Relaxed structures from a DFT study of Hf(OMe)4 adsorbed on TiN(111), with a full layer of O in the places of the next N

They can include metastable forms and reference structures, such as a clean host or a free molecule. Learned potentials proposed many of the starting structures, and made any amorphous part.

A slab (C4H12HfN36O28Ti48), relaxed in r2SCAN+rVV10 with the first 48 atoms held:
129
Lattice="10.3475 0 0 -5.1737 8.9612 0 0 0 33" pbc="T T F"
O 1.725 0 5
O 6.898 0 5
O -0.862 1.494 5
O 4.311 1.494 5
O 1.725 2.987 5
O 6.898 2.987 5
O -0.862 4.481 5
O 4.311 4.481 5
O -3.449 5.974 5
O 1.725 5.974 5
O -0.862 7.468 5
O 4.311 7.468 5
Ti 3.449 0 5.95
Ti 8.623 0 5.95
Ti 0.862 1.494 5.95
Ti 6.036 1.494 5.95
Ti -1.725 2.987 5.95
Ti 3.449 2.987 5.95
Ti 0.862 4.481 5.95
Ti 6.036 4.481 5.95
Ti -1.725 5.974 5.95
Ti 3.449 5.974 5.95
Ti -4.311 7.468 5.95
Ti 0.862 7.468 5.95
N 0 0 7.17
N 5.174 0 7.17
N 2.587 1.494 7.17
N 7.761 1.494 7.17
N 0 2.987 7.17
N 5.174 2.987 7.17
N -2.587 4.481 7.17
N 2.587 4.481 7.17
N 0 5.974 7.17
N 5.174 5.974 7.17
N -2.587 7.468 7.17
N 2.587 7.468 7.17
Ti 1.725 0 8.389
Ti 6.898 0 8.389
Ti -0.862 1.494 8.389
Ti 4.311 1.494 8.389
Ti 1.725 2.987 8.389
Ti 6.898 2.987 8.389
Ti -0.862 4.481 8.389
Ti 4.311 4.481 8.389
Ti -3.449 5.974 8.389
Ti 1.725 5.974 8.389
Ti -0.862 7.468 8.389
Ti 4.311 7.468 8.389
N 3.451 0.004 9.619
N 8.622 0 9.617
N 0.868 1.514 9.6
N 6.042 1.476 9.6
N -1.723 2.989 9.617
N 3.448 2.989 9.617
N 0.871 4.483 9.612
N 6.029 4.482 9.612
N -1.737 5.975 9.592
N 3.449 5.976 9.604
N 0.871 7.468 9.612
N 6.026 7.469 9.614
Ti 0.025 0.043 10.79
Ti 2.576 1.506 10.839
Ti 7.749 1.489 10.84
Ti 0.017 3.004 10.845
Ti 5.202 2.95 10.792
Ti 7.745 4.501 10.819
Ti -0.045 5.975 10.788
Ti -2.603 7.451 10.808
Ti 0.016 8.95 10.848
Ti 2.623 4.522 10.875
Ti 5.12 5.978 10.867
Ti 2.622 7.433 10.87
N 4.332 4.442 12.02
N 1.67 5.977 12.007
N 6.895 5.977 12.036
N 4.331 7.511 12.02
N 1.728 0.007 12.061
N 6.902 0.006 12.066
N -0.85 1.501 12.07
N 4.321 1.488 12.071
N 1.73 2.985 12.068
N 6.902 2.983 12.066
N -0.862 4.476 12.053
N -0.863 7.478 12.052
Ti 3.467 3.033 13.233
Ti 0.92 4.526 13.234
Ti 5.996 4.468 13.175
Ti -1.641 5.984 13.239
Ti 0.927 7.437 13.236
Ti 5.997 7.491 13.173
Ti 3.467 8.931 13.233
Ti -1.726 3.018 13.322
Ti -1.712 8.952 13.329
Ti 0.856 1.51 13.392
Ti 6.038 1.502 13.379
O 0.008 0.004 14.231
O 2.577 1.471 14.232
O 7.756 1.511 14.232
O -0.003 2.996 14.236
O 5.175 2.987 14.235
O 0.026 5.976 14.218
O -0.003 8.95 14.232
O -2.619 4.574 14.307
O -2.62 7.38 14.304
O 2.602 4.483 14.35
O 5.309 5.976 14.446
O 2.604 7.47 14.352
Ti 3.488 5.977 14.998
Hf -3.278 5.981 16.034
H 1.601 0.464 16.682
H 6.69 2.514 16.669
O 3.346 5.978 16.731
O -1.53 5.996 16.783
H 0.307 6.909 16.835
O 6.171 4.501 16.879
H 0.33 5.135 16.869
O -4.189 7.462 16.865
H -0.121 0.225 17.017
H 4.992 2.83 17.063
C 6.02 3.161 17.246
C -0.208 6.022 17.22
C -4.29 8.807 17.233
C 3.536 6.077 18.118
H 6.243 3.033 18.311
H -0.174 6.044 18.315
H -4.097 8.921 18.305
H 4.541 5.73 18.361
H 3.42 7.118 18.425
H 2.788 5.459 18.621

A slab (C4H12HfN36O28Ti48), relaxed in rev-vdW-DF2 with the first 48 atoms held:
129
Lattice="10.362 0 0 -5.181 8.9737 0 0 0 33.0462" pbc="T T F"
O 1.727 0 5.007
O 6.908 0 5.007
O -0.863 1.496 5.007
O 4.317 1.496 5.007
O 1.727 2.991 5.007
O 6.908 2.991 5.007
O -0.863 4.487 5.007
O 4.317 4.487 5.007
O -3.454 5.982 5.007
O 1.727 5.982 5.007
O -0.863 7.479 5.007
O 4.317 7.479 5.007
Ti 3.454 0 5.958
Ti 8.635 0 5.958
Ti 0.863 1.496 5.958
Ti 6.045 1.496 5.958
Ti -1.727 2.991 5.958
Ti 3.454 2.991 5.958
Ti 0.863 4.487 5.958
Ti 6.045 4.487 5.958
Ti -1.727 5.982 5.958
Ti 3.454 5.982 5.958
Ti -4.317 7.479 5.958
Ti 0.863 7.479 5.958
N 0 0 7.18
N 5.181 0 7.18
N 2.591 1.496 7.18
N 7.772 1.496 7.18
N 0 2.991 7.18
N 5.181 2.991 7.18
N -2.591 4.487 7.18
N 2.591 4.487 7.18
N 0 5.982 7.18
N 5.181 5.982 7.18
N -2.591 7.479 7.18
N 2.591 7.479 7.18
Ti 1.727 0 8.401
Ti 6.908 0 8.401
Ti -0.863 1.496 8.401
Ti 4.317 1.496 8.401
Ti 1.727 2.991 8.401
Ti 6.908 2.991 8.401
Ti -0.863 4.487 8.401
Ti 4.317 4.487 8.401
Ti -3.454 5.982 8.401
Ti 1.727 5.982 8.401
Ti -0.863 7.479 8.401
Ti 4.317 7.479 8.401
N 3.454 -0.001 9.63
N 0.868 1.488 9.627
N 6.045 1.498 9.63
N -1.72 2.981 9.605
N 3.468 3.006 9.613
N 0.865 4.49 9.631
N 6.042 4.495 9.624
N -1.731 5.991 9.624
N 3.456 5.983 9.63
N -4.317 7.48 9.618
N 0.846 7.475 9.613
N 3.459 8.969 9.625
Ti 2.613 1.536 10.806
Ti 7.794 1.493 10.835
Ti -0.005 2.972 10.826
Ti -2.569 4.451 10.802
Ti 2.547 7.484 10.808
Ti 5.187 3.013 10.858
Ti 2.604 4.485 10.853
Ti -0.016 5.991 10.86
Ti 5.197 6.031 10.886
Ti -2.635 7.491 10.882
Ti -5.154 8.934 10.88
Ti 0.001 8.965 10.854
N 1.751 0.035 12.039
N -3.427 5.941 12.024
N 4.279 7.477 12.039
N 6.903 0.001 12.081
N -0.86 1.494 12.052
N 4.318 1.509 12.084
N 1.731 2.998 12.076
N 6.902 2.991 12.067
N -0.855 4.495 12.065
N 4.313 4.491 12.082
N 1.718 5.988 12.085
N -0.86 7.485 12.08
Ti 0.903 1.474 13.194
Ti -1.757 3.062 13.249
Ti 6.057 4.556 13.25
Ti 3.462 8.934 13.196
Ti 3.418 0.003 13.251
Ti 6.071 1.51 13.342
Ti 0.85 4.492 13.348
Ti -1.784 6.018 13.252
Ti 3.482 6.022 13.252
Ti 3.471 2.995 13.4
Ti 0.868 7.483 13.389
O -2.601 4.51 14.242
O 5.197 0.006 14.259
O 2.589 1.502 14.257
O 7.863 1.516 14.334
O -0.06 2.924 14.329
O 5.191 2.993 14.263
O 2.575 4.469 14.26
O -0.008 5.974 14.259
O 2.59 7.48 14.261
O 5.175 5.994 14.375
O -2.594 7.492 14.375
O -0.068 0.121 14.481
Ti -4.334 7.512 15.028
Hf -0.95 1.661 16.082
H 1.337 8.783 16.732
O -1.824 3.182 16.832
H 2.158 3.18 16.812
O -4.258 7.39 16.77
O 8.561 0.142 16.938
O 0.788 1.622 16.93
H 6.842 4.351 16.934
H -1.967 5.238 16.922
H 2.849 1.551 17.053
H 2.332 7.341 17.074
C 2.002 2.21 17.317
C -2.475 4.33 17.291
C 2.214 8.416 17.293
C -4.308 7.557 18.167
H 2.014 2.377 18.409
H -2.478 4.351 18.395
H 5.255 8.271 18.412
H 2.013 8.534 18.373
H -3.34 7.943 18.522
H 5.85 6.582 18.637

A slab (C4H12HfN36O28Ti48), relaxed in vdW-DF2 with the first 48 atoms held:
129
Lattice="10.6041 0 0 -5.3021 9.1834 0 0 0 33.8184" pbc="T T F"
O 1.768 0 5.124
O 7.069 0 5.124
O -0.883 1.531 5.124
O 4.418 1.531 5.124
O 1.768 3.061 5.124
O 7.069 3.061 5.124
O -0.883 4.592 5.124
O 4.418 4.592 5.124
O -3.535 6.122 5.124
O 1.768 6.122 5.124
O -0.883 7.653 5.124
O 4.418 7.653 5.124
Ti 3.534 0 6.098
Ti 8.837 0 6.098
Ti 0.883 1.531 6.098
Ti 6.186 1.531 6.098
Ti -1.768 3.061 6.098
Ti 3.534 3.061 6.098
Ti 0.883 4.592 6.098
Ti 6.186 4.592 6.098
Ti -1.768 6.122 6.098
Ti 3.534 6.122 6.098
Ti -4.418 7.653 6.098
Ti 0.883 7.653 6.098
N 0 0 7.348
N 5.302 0 7.348
N 2.651 1.531 7.348
N 7.953 1.531 7.348
N 0 3.061 7.348
N 5.302 3.061 7.348
N -2.651 4.592 7.348
N 2.651 4.592 7.348
N 0 6.122 7.348
N 5.302 6.122 7.348
N -2.651 7.653 7.348
N 2.651 7.653 7.348
Ti 1.768 0 8.597
Ti 7.069 0 8.597
Ti -0.883 1.531 8.597
Ti 4.418 1.531 8.597
Ti 1.768 3.061 8.597
Ti 7.069 3.061 8.597
Ti -0.883 4.592 8.597
Ti 4.418 4.592 8.597
Ti -3.535 6.122 8.597
Ti 1.768 6.122 8.597
Ti -0.883 7.653 8.597
Ti 4.418 7.653 8.597
N 0.89 1.524 9.849
N -1.76 3.052 9.824
N 3.551 3.077 9.836
N 6.184 4.598 9.848
N -1.77 6.129 9.848
N 0.864 7.648 9.836
N -4.417 7.653 9.836
N 3.538 9.177 9.848
N 3.537 0 9.855
N 6.187 1.532 9.858
N 0.885 4.594 9.859
N 3.535 6.121 9.855
Ti 7.99 1.527 11.079
Ti 2.682 1.585 11.057
Ti -0.011 3.027 11.071
Ti 5.305 3.087 11.121
Ti -2.624 4.545 11.054
Ti 2.671 4.582 11.11
Ti -0.019 6.134 11.124
Ti 5.325 6.187 11.148
Ti -2.712 7.668 11.144
Ti 2.593 7.657 11.057
Ti -5.264 9.123 11.144
Ti 0.002 9.165 11.11
N 1.799 0.05 12.303
N -0.878 1.524 12.324
N 7.07 3.058 12.349
N -0.878 4.592 12.348
N -3.501 6.069 12.29
N 4.362 7.652 12.302
N 7.067 0 12.362
N 4.416 1.548 12.364
N 1.768 3.065 12.356
N 4.412 4.597 12.364
N 1.756 6.132 12.364
N -0.882 7.662 12.363
Ti 0.917 1.5 13.49
Ti 3.569 6.162 13.546
Ti 3.552 9.143 13.49
Ti -1.812 9.178 13.546
Ti 6.228 1.55 13.647
Ti -1.817 3.166 13.589
Ti 0.859 4.582 13.65
Ti 6.185 4.691 13.555
Ti -1.846 6.184 13.558
Ti 3.551 3.059 13.786
Ti 0.887 7.653 13.78
O 5.33 0.001 14.572
O 2.654 1.546 14.573
O 8.062 1.556 14.644
O -0.074 2.979 14.644
O 5.306 3.065 14.577
O -2.667 4.622 14.557
O 2.637 4.564 14.572
O -0.005 6.12 14.572
O 2.639 7.654 14.574
O 5.302 6.167 14.69
O -2.682 7.675 14.693
O -0.059 0.104 14.812
Ti -4.437 7.69 15.397
Hf 9.624 1.694 16.454
H 1.382 9.124 17.139
O -1.87 3.238 17.21
H 2.094 3.26 17.184
O 6.254 7.529 17.166
O 8.758 0.146 17.31
O 0.782 1.641 17.329
H 7.038 4.42 17.317
H -2.023 5.302 17.263
H 2.853 1.668 17.396
H 2.287 7.62 17.405
C 2.002 2.291 17.688
C -2.527 4.415 17.66
C 2.233 8.682 17.668
C 5.972 7.632 18.568
H 2.068 8.775 18.746
H 2.031 2.451 18.771
H -2.51 4.451 18.754
H 5.024 7.135 18.779
H -4.698 8.687 18.834
H -3.823 7.145 19.118

A slab (C4H12HfN36O28Ti48), relaxed in rev-vdW-DF2 with the first 48 atoms held:
129
Lattice="10.362 0 0 -5.181 8.9737 0 0 0 33.0462" pbc="T T F"
O 1.727 0 5.007
O 6.908 0 5.007
O -0.863 1.496 5.007
O 4.317 1.496 5.007
O 1.727 2.991 5.007
O 6.908 2.991 5.007
O -0.863 4.487 5.007
O 4.317 4.487 5.007
O -3.454 5.982 5.007
O 1.727 5.982 5.007
O -0.863 7.479 5.007
O 4.317 7.479 5.007
Ti 3.454 0 5.958
Ti 8.635 0 5.958
Ti 0.863 1.496 5.958
Ti 6.045 1.496 5.958
Ti -1.727 2.991 5.958
Ti 3.454 2.991 5.958
Ti 0.863 4.487 5.958
Ti 6.045 4.487 5.958
Ti -1.727 5.982 5.958
Ti 3.454 5.982 5.958
Ti -4.317 7.479 5.958
Ti 0.863 7.479 5.958
N 0 0 7.18
N 5.181 0 7.18
N 2.591 1.496 7.18
N 7.772 1.496 7.18
N 0 2.991 7.18
N 5.181 2.991 7.18
N -2.591 4.487 7.18
N 2.591 4.487 7.18
N 0 5.982 7.18
N 5.181 5.982 7.18
N -2.591 7.479 7.18
N 2.591 7.479 7.18
Ti 1.727 0 8.401
Ti 6.908 0 8.401
Ti -0.863 1.496 8.401
Ti 4.317 1.496 8.401
Ti 1.727 2.991 8.401
Ti 6.908 2.991 8.401
Ti -0.863 4.487 8.401
Ti 4.317 4.487 8.401
Ti -3.454 5.982 8.401
Ti 1.727 5.982 8.401
Ti -0.863 7.479 8.401
Ti 4.317 7.479 8.401
N 3.456 0.003 9.631
N 8.634 0 9.63
N 0.87 1.515 9.613
N 6.051 1.479 9.613
N -1.726 2.993 9.63
N 3.453 2.993 9.63
N 0.872 4.489 9.624
N 6.038 4.489 9.625
N -1.74 5.983 9.605
N 3.455 5.984 9.618
N 0.873 7.479 9.624
N 6.036 7.479 9.627
Ti 0.024 0.041 10.806
Ti 5.208 2.957 10.808
Ti 7.758 4.505 10.835
Ti -0.042 5.984 10.802
Ti -2.605 7.464 10.826
Ti 2.582 1.506 10.853
Ti 7.762 1.492 10.854
Ti 0.015 3.007 10.858
Ti 2.624 4.525 10.886
Ti 5.133 5.986 10.88
Ti 2.624 7.447 10.882
Ti 0.015 8.964 10.86
N 4.335 4.453 12.038
N 1.678 5.985 12.024
N 4.335 7.516 12.039
N 1.73 0.007 12.076
N 6.912 0.006 12.08
N -0.853 1.503 12.085
N 4.326 1.491 12.085
N 1.732 2.989 12.082
N 6.911 2.988 12.081
N -0.861 4.482 12.067
N 6.905 5.985 12.052
N -0.862 7.489 12.066
Ti 0.916 4.532 13.25
Ti 6.006 4.474 13.195
Ti -1.651 5.992 13.249
Ti 6.006 7.501 13.194
Ti -1.728 3.021 13.342
Ti 3.474 3.034 13.251
Ti 0.922 7.446 13.252
Ti 3.474 8.944 13.252
Ti -1.716 8.964 13.348
Ti 0.858 1.512 13.401
Ti 6.046 1.502 13.389
O 0.025 5.984 14.242
O 0.006 0.002 14.258
O 2.582 1.473 14.26
O 7.768 1.513 14.26
O -0.003 3.001 14.263
O 5.182 2.992 14.261
O -2.619 4.577 14.333
O -2.62 7.393 14.33
O -0.003 8.962 14.26
O 2.604 4.487 14.373
O 2.604 7.482 14.376
O 5.319 5.985 14.48
Ti 3.491 5.985 15.027
Hf -3.269 5.987 16.082
H 1.716 0.455 16.786
H 6.832 2.527 16.773
O -1.515 5.999 16.833
O 3.346 5.981 16.769
O 6.198 4.499 16.937
H 0.357 5.141 16.944
H 0.324 6.929 16.913
O -4.169 7.478 16.931
H -0.041 0.278 17.045
H 5.092 2.763 17.097
C 6.102 3.152 17.317
C -0.195 6.031 17.292
C -4.235 8.83 17.304
C 3.489 6.006 18.168
H 6.29 3.047 18.401
H -0.176 6.05 18.395
H 4.551 6.144 18.417
H -4.085 8.933 18.393
H 3.124 5.056 18.588
H 2.895 6.84 18.576

A slab (C4H12HfN36O28Ti48), relaxed in vdW-DF2 with the first 48 atoms held:
129
Lattice="10.6041 0 0 -5.3021 9.1834 0 0 0 33.8184" pbc="T T F"
O 1.768 0 5.124
O 7.069 0 5.124
O -0.883 1.531 5.124
O 4.418 1.531 5.124
O 1.768 3.061 5.124
O 7.069 3.061 5.124
O -0.883 4.592 5.124
O 4.418 4.592 5.124
O -3.535 6.122 5.124
O 1.768 6.122 5.124
O -0.883 7.653 5.124
O 4.418 7.653 5.124
Ti 3.534 0 6.098
Ti 8.837 0 6.098
Ti 0.883 1.531 6.098
Ti 6.186 1.531 6.098
Ti -1.768 3.061 6.098
Ti 3.534 3.061 6.098
Ti 0.883 4.592 6.098
Ti 6.186 4.592 6.098
Ti -1.768 6.122 6.098
Ti 3.534 6.122 6.098
Ti -4.418 7.653 6.098
Ti 0.883 7.653 6.098
N 0 0 7.348
N 5.302 0 7.348
N 2.651 1.531 7.348
N 7.953 1.531 7.348
N 0 3.061 7.348
N 5.302 3.061 7.348
N -2.651 4.592 7.348
N 2.651 4.592 7.348
N 0 6.122 7.348
N 5.302 6.122 7.348
N -2.651 7.653 7.348
N 2.651 7.653 7.348
Ti 1.768 0 8.597
Ti 7.069 0 8.597
Ti -0.883 1.531 8.597
Ti 4.418 1.531 8.597
Ti 1.768 3.061 8.597
Ti 7.069 3.061 8.597
Ti -0.883 4.592 8.597
Ti 4.418 4.592 8.597
Ti -3.535 6.122 8.597
Ti 1.768 6.122 8.597
Ti -0.883 7.653 8.597
Ti 4.418 7.653 8.597
N 6.191 1.511 9.836
N 0.889 1.552 9.836
N 0.89 4.594 9.848
N 6.178 4.591 9.848
N -1.779 6.123 9.824
N 3.534 6.124 9.836
N 0.891 7.653 9.848
N 6.176 7.655 9.849
N 3.536 0.002 9.859
N 8.836 0.002 9.854
N -1.767 3.063 9.858
N 3.533 3.06 9.855
Ti 0.031 0.054 11.057
Ti 2.632 1.543 11.11
Ti 7.936 1.523 11.11
Ti 5.334 3.013 11.057
Ti 0.02 3.077 11.121
Ti 2.696 4.644 11.148
Ti 7.931 4.622 11.079
Ti -0.054 6.122 11.053
Ti 5.231 6.125 11.144
Ti -2.675 7.626 11.071
Ti 2.695 7.607 11.144
Ti 0.019 9.173 11.124
N 4.445 4.543 12.302
N -0.887 4.591 12.349
N 1.705 6.125 12.29
N 7.061 6.124 12.324
N -0.887 7.658 12.348
N 4.446 7.705 12.303
N 1.77 0.003 12.356
N 7.076 0.006 12.363
N -0.867 1.537 12.364
N 4.432 1.526 12.364
N 1.775 3.059 12.365
N 7.071 3.059 12.362
Ti 3.551 3.113 13.547
Ti 6.142 4.587 13.49
Ti 6.143 7.667 13.49
Ti 3.553 9.143 13.545
Ti -1.772 3.107 13.646
Ti 0.971 4.641 13.556
Ti -1.651 6.132 13.589
Ti 0.976 7.616 13.559
Ti -1.762 9.157 13.65
Ti 0.874 1.545 13.787
Ti 6.184 1.534 13.779
O 0.012 0.011 14.573
O 2.634 1.504 14.572
O 7.94 1.554 14.572
O 0 3.067 14.577
O 5.309 3.052 14.574
O -2.683 4.699 14.645
O 0.034 6.124 14.557
O -2.684 7.548 14.643
O 0.001 9.178 14.572
O 2.687 4.613 14.691
O 2.688 7.636 14.69
O 5.422 6.124 14.813
Ti 3.577 6.125 15.398
Hf -3.344 6.125 16.454
H 7.208 2.711 17.137
H 1.818 0.385 17.19
O -1.562 6.11 17.208
O 3.395 6.134 17.166
O 6.346 4.607 17.32
H 0.264 5.135 17.263
H 0.344 6.91 17.313
O -4.259 7.633 17.321
H 0.059 0.271 17.404
H 5.449 2.74 17.379
C 6.391 3.22 17.661
C -0.216 6.036 17.658
C -4.284 9.012 17.691
C 3.63 6.169 18.58
H 6.54 3.109 18.74
H 4.572 5.663 18.791
H -0.194 6.005 18.752
H -4.157 9.106 18.774
H 3.682 7.209 18.905
H 2.8 5.663 19.079

A slab (N36O24Ti48), relaxed in vdW-DF2 with the first 48 atoms held:
108
Lattice="10.6041 0 0 -5.3021 9.1834 0 0 0 33.8184" pbc="T T F"
O 1.768 0 5.124
O 7.069 0 5.124
O -0.883 1.531 5.124
O 4.418 1.531 5.124
O 1.768 3.061 5.124
O 7.069 3.061 5.124
O -0.883 4.592 5.124
O 4.418 4.592 5.124
O -3.535 6.122 5.124
O 1.768 6.122 5.124
O -0.883 7.653 5.124
O 4.418 7.653 5.124
Ti 3.534 0 6.098
Ti 8.837 0 6.098
Ti 0.883 1.531 6.098
Ti 6.186 1.531 6.098
Ti -1.768 3.061 6.098
Ti 3.534 3.061 6.098
Ti 0.883 4.592 6.098
Ti 6.186 4.592 6.098
Ti -1.768 6.122 6.098
Ti 3.534 6.122 6.098
Ti -4.418 7.653 6.098
Ti 0.883 7.653 6.098
N 0 0 7.348
N 5.302 0 7.348
N 2.651 1.531 7.348
N 7.953 1.531 7.348
N 0 3.061 7.348
N 5.302 3.061 7.348
N -2.651 4.592 7.348
N 2.651 4.592 7.348
N 0 6.122 7.348
N 5.302 6.122 7.348
N -2.651 7.653 7.348
N 2.651 7.653 7.348
Ti 1.768 0 8.597
Ti 7.069 0 8.597
Ti -0.883 1.531 8.597
Ti 4.418 1.531 8.597
Ti 1.768 3.061 8.597
Ti 7.069 3.061 8.597
Ti -0.883 4.592 8.597
Ti 4.418 4.592 8.597
Ti -3.535 6.122 8.597
Ti 1.768 6.122 8.597
Ti -0.883 7.653 8.597
Ti 4.418 7.653 8.597
N -1.76 3.051 9.828
N 3.542 3.074 9.827
N -4.418 7.654 9.836
N 0.872 7.654 9.828
N 8.842 0 9.85
N 0.883 1.526 9.851
N 6.187 1.532 9.858
N 0.884 4.593 9.858
N 6.186 4.597 9.851
N -1.77 6.127 9.85
N 3.539 6.125 9.851
N -1.771 9.181 9.852
Ti 7.986 1.54 11.096
Ti 2.681 1.583 11.056
Ti -0.019 3.038 11.09
Ti 5.281 3.088 11.091
Ti -2.624 4.545 11.055
Ti 2.685 4.587 11.091
Ti -0.007 6.156 11.096
Ti 2.597 7.653 11.056
Ti -0.011 9.155 11.09
Ti 5.338 6.185 11.154
Ti -2.717 7.656 11.15
Ti -5.266 9.128 11.15
N 1.795 0.048 12.306
N -0.886 1.538 12.35
N 4.413 1.544 12.346
N 1.782 3.064 12.346
N 7.083 3.062 12.348
N -3.506 6.078 12.306
N 1.761 6.134 12.348
N -0.876 7.655 12.35
N 4.366 7.656 12.306
N -0.888 4.58 12.351
N 4.417 4.59 12.35
N 1.76 9.174 12.351
Ti 0.898 1.488 13.525
Ti 6.2 4.644 13.526
Ti -1.812 6.145 13.527
Ti 3.573 6.161 13.526
Ti -1.812 9.175 13.525
Ti 3.577 9.156 13.527
Ti 6.197 1.541 13.621
Ti 0.886 4.607 13.621
Ti -1.764 3.085 13.788
Ti 3.531 3.055 13.792
Ti 0.902 7.668 13.789
O 2.658 1.542 14.578
O 7.951 1.553 14.555
O 5.287 3.047 14.558
O -0.011 3.076 14.556
O -2.646 4.585 14.579
O 2.647 4.572 14.558
O 0.021 6.131 14.555
O 2.643 7.654 14.58
O 0.019 9.182 14.557
O -0.016 0.034 14.731
O 5.287 6.095 14.73
O -2.613 7.655 14.731
Ti -4.416 7.657 15.142
